Relaxed crystal structures

NdYSc2O6 (I-4m2), relaxed in r2SCAN:
{"group": "I-4m2", "cell": {"a": 3.974, "c": 19.748}, "sites": [["Nd", "2a", 0, 0, 0], ["Y", "2c", 0, 0.5, 0.25], ["Sc", "4e", 0, 0, 0.3951], ["O", "4e", 0, 0, 0.2946], ["O", "4f", 0, 0.5, 0.084], ["O", "4f", 0, 0.5, 0.5659]]}

NdYSc2O6 (Pmc21), relaxed in r2SCAN:
{"group": "Pmc2_1", "cell": {"a": 7.966, "b": 5.495, "c": 5.761}, "sites": [["Nd", "2a", 0, 0.7323, 0.055], ["Y", "2b", 0.5, 0.767, 0.9344], ["Sc", "4c", 0.2553, 0.2517, -0.0042], ["O", "2a", 0, 0.8562, 0.4587], ["O", "2b", 0.5, 0.62, 0.554], ["O", "4c", 0.1946, 0.4439, 0.2994], ["O", "4c", 0.3185, 0.056, 0.6912]]}

NdYSc2O6 (Pmn21), relaxed in r2SCAN:
{"group": "Pmn2_1", "cell": {"a": 7.961, "b": 5.763, "c": 5.501}, "sites": [["Nd", "2a", 0, 0.8062, 0.984], ["Y", "2a", 0, 0.3143, 0.5207], ["Sc", "4b", 0.2507, 0.7503, 0.4994], ["O", "2a", 0, 0.207, 0.1289], ["O", "2a", 0, 0.6975, 0.3903], ["O", "4b", 0.1866, 0.0595, 0.687], ["O", "4b", 0.1876, 0.5452, 0.796]]}

NdYSc2O6 (Ibca), relaxed in r2SCAN:
{"group": "Ibca", "cell": {"a": 10.383, "b": 10.467, "c": 10.27}, "sites": [["Sc", "8b", 0.25, 0.25, 0.25], ["Nd", "8c", 0.9697, 0, 0.25], ["Y", "8d", 0.25, 0.9615, 0], ["Sc", "8e", 0, 0.25, 0.965], ["O", "16f", 0.3889, 0.1659, 0.3846], ["O", "16f", 0.3731, 0.3773, 0.155], ["O", "16f", 0.1499, 0.374, 0.3958]]}

NdYSc2O6 (Pm), relaxed in r2SCAN:
{"group": "Pm", "cell": {"a": 13.997, "b": 3.365, "c": 8.422, "beta": 102.3}, "sites": [["Nd", "1a", 0.635, 0, 0.49], ["Nd", "1a", 0.3674, 0, 0.5191], ["Nd", "1b", 0.1304, 0.5, 0.4908], ["Y", "1b", 0.8661, 0.5, 0.5202], ["Y", "1a", 0.6902, 0, 0.1272], ["Sc", "1a", 0.3075, 0, 0.8707], ["Y", "1b", 0.1849, 0.5, 0.1252], ["Sc", "1b", 0.8104, 0.5, 0.8679], ["Sc", "1a", 0.9662, 0, 0.1799], ["Sc", "1a", 0.0242, 0, 0.8261], ["Sc", "1b", 0.4706, 0.5, 0.1743], ["Sc", "1b", 0.5285, 0.5, 0.8284], ["O", "1a", 0.1156, 0, 0.2674], ["O", "1a", 0.8776, 0, 0.7339], ["O", "1b", 0.6211, 0.5, 0.2674], ["O", "1b", 0.3793, 0.5, 0.7424], ["O", "1a", 0.8299, 0, 0.0267], ["O", "1a", 0.1719, 0, 0.9493], ["O", "1b", 0.3293, 0.5, 0.0305], ["O", "1b", 0.6751, 0.5, 0.9494], ["O", "1a", 0.7893, 0, 0.3785], ["O", "1a", 0.2191, 0, 0.6396], ["O", "1b", 0.2808, 0.5, 0.3728], ["O", "1b", 0.7238, 0.5, 0.6354], ["O", "1a", 0.4664, 0, 0.3206], ["O", "1a", 0.5335, 0, 0.6801], ["O", "1b", 0.9614, 0.5, 0.3258], ["O", "1b", 0.0266, 0.5, 0.6764], ["O", "1b", 0.0011, 0.5, 0.0016], ["O", "1a", 0.5064, 0, 0.0038]]}

NdYSc2O6 (P42/nmc), relaxed in r2SCAN:
{"group": "P4_2/nmc", "origin": 2, "cell": {"a": 8.006, "c": 7.923}, "sites": [["Nd", "4d", 0.25, 0.25, 0.2184], ["Y", "2a", 0.75, 0.25, 0.75], ["Y", "2b", 0.75, 0.25, 0.25], ["Sc", "8e", 0, 0, 0], ["O", "8g", 0.25, 0.0652, 0.9612], ["O", "8g", 0.25, 0.5464, 0.5673], ["O", "8f", 0.4462, 0.5538, 0.25]]}

NdYSc2O6 (P42mc), relaxed in r2SCAN:
{"group": "P4_2mc", "cell": {"a": 7.965, "c": 7.993}, "sites": [["Nd", "2a", 0, 0, 0], ["Nd", "2b", 0.5, 0.5, 0.0595], ["Y", "2c", 0, 0.5, 0.031], ["Y", "2c", 0, 0.5, 0.6016], ["Sc", "8f", 0.2444, 0.258, 0.2828], ["O", "4d", 0.1847, 0, 0.7337], ["O", "4d", 0.3052, 0, 0.3385], ["O", "4e", 0.2155, 0.5, 0.1949], ["O", "4e", 0.3111, 0.5, 0.8115], ["O", "8f", 0.1915, 0.3036, 0.5288]]}

NdYSc2O6 (P21/m), relaxed in r2SCAN:
{"group": "P2_1/m", "cell": {"a": 5.762, "b": 7.966, "c": 5.501, "beta": 89.93}, "sites": [["Nd", "2e", 0.0603, 0.25, 0.9846], ["Y", "2e", 0.5596, 0.25, 0.5189], ["Sc", "2c", 0, 0, 0.5], ["Sc", "2b", 0.5, 0, 0], ["O", "2e", 0.4613, 0.25, 0.1281], ["O", "2e", 0.9426, 0.25, 0.3918], ["O", "4f", 0.3067, 0.0662, 0.6922], ["O", "4f", 0.8015, 0.0578, 0.8046]]}

NdYSc2O6 (Pmc21), relaxed in r2SCAN:
{"group": "Pmc2_1", "cell": {"a": 7.972, "b": 22.005, "c": 5.752}, "sites": [["Nd", "2a", 0, 0.1868, 0.056], ["Nd", "2a", 0, 0.0671, 0.5548], ["Nd", "2b", 0.5, 0.1938, 0.9428], ["Nd", "2b", 0.5, 0.0601, 0.4473], ["Y", "2a", 0, 0.4333, 0.066], ["Y", "2a", 0, 0.3208, 0.5649], ["Y", "2b", 0.5, 0.444, 0.9365], ["Y", "2b", 0.5, 0.3101, 0.4409], ["Sc", "4c", 0.2498, 0.0638, 0.001], ["Sc", "4c", 0.2495, 0.1921, 0.5002], ["Sc", "4c", 0.2509, 0.3171, 0.0016], ["Sc", "4c", 0.25, 0.4388, 0.5013], ["O", "2a", 0, 0.2224, 0.4606], ["O", "2a", 0, 0.0364, 0.9621], ["O", "2b", 0.5, 0.1631, 0.5373], ["O", "2b", 0.5, 0.0904, 0.0394], ["O", "2a", 0, 0.4707, 0.4443], ["O", "2a", 0, 0.2879, 0.9456], ["O", "2b", 0.5, 0.4062, 0.559], ["O", "2b", 0.5, 0.3475, 0.0605], ["O", "4c", 0.1917, 0.1152, 0.3002], ["O", "4c", 0.1937, 0.1404, 0.7993], ["O", "4c", 0.3057, 0.0128, 0.7011], ["O", "4c", 0.3109, 0.2412, 0.2001], ["O", "4c", 0.1809, 0.3632, 0.3078], ["O", "4c", 0.1832, 0.3926, 0.8075], ["O", "4c", 0.3147, 0.2684, 0.6963], ["O", "4c", 0.3196, 0.4856, 0.1962]]}

LaYSc2O6 (Pmn21), relaxed in r2SCAN:
{"group": "Pmn2_1", "cell": {"a": 7.996, "b": 5.767, "c": 5.555}, "sites": [["La", "2a", 0, 0.7944, 0.984], ["Y", "2a", 0, 0.313, 0.5172], ["Sc", "4b", 0.2512, 0.7526, 0.4948], ["O", "2a", 0, 0.2126, 0.1245], ["O", "2a", 0, 0.6997, 0.3948], ["O", "4b", 0.1879, 0.0599, 0.6817], ["O", "4b", 0.1898, 0.5384, 0.7833]]}

LaYSc2O6 (P42mc), relaxed in r2SCAN:
{"group": "P4_2mc", "cell": {"a": 7.995, "c": 8.047}, "sites": [["La", "2a", 0, 0, 0], ["La", "2b", 0.5, 0.5, 0.0502], ["Y", "2c", 0, 0.5, 0.026], ["Y", "2c", 0, 0.5, 0.5966], ["Sc", "8f", 0.2444, 0.258, 0.2785], ["O", "4d", 0.1883, 0, 0.7291], ["O", "4d", 0.3066, 0, 0.3318], ["O", "4e", 0.2131, 0.5, 0.1935], ["O", "4e", 0.3075, 0.5, 0.8075], ["O", "8f", 0.1928, 0.3035, 0.5246]]}

NdYSc2O6 (R3), relaxed in r2SCAN:
{"group": "R3", "cell": {"a": 5.634, "c": 14.247}, "sites": [["Nd", "3a", 0, 0, 0.283], ["Y", "3a", 0, 0, 0.7933], ["Sc", "3a", 0, 0, 0.0144], ["Sc", "3a", 0, 0, 0.5114], ["O", "9b", 0.059, 0.3497, 0.0826], ["O", "9b", 0.6456, 0.9199, 0.5805]]}
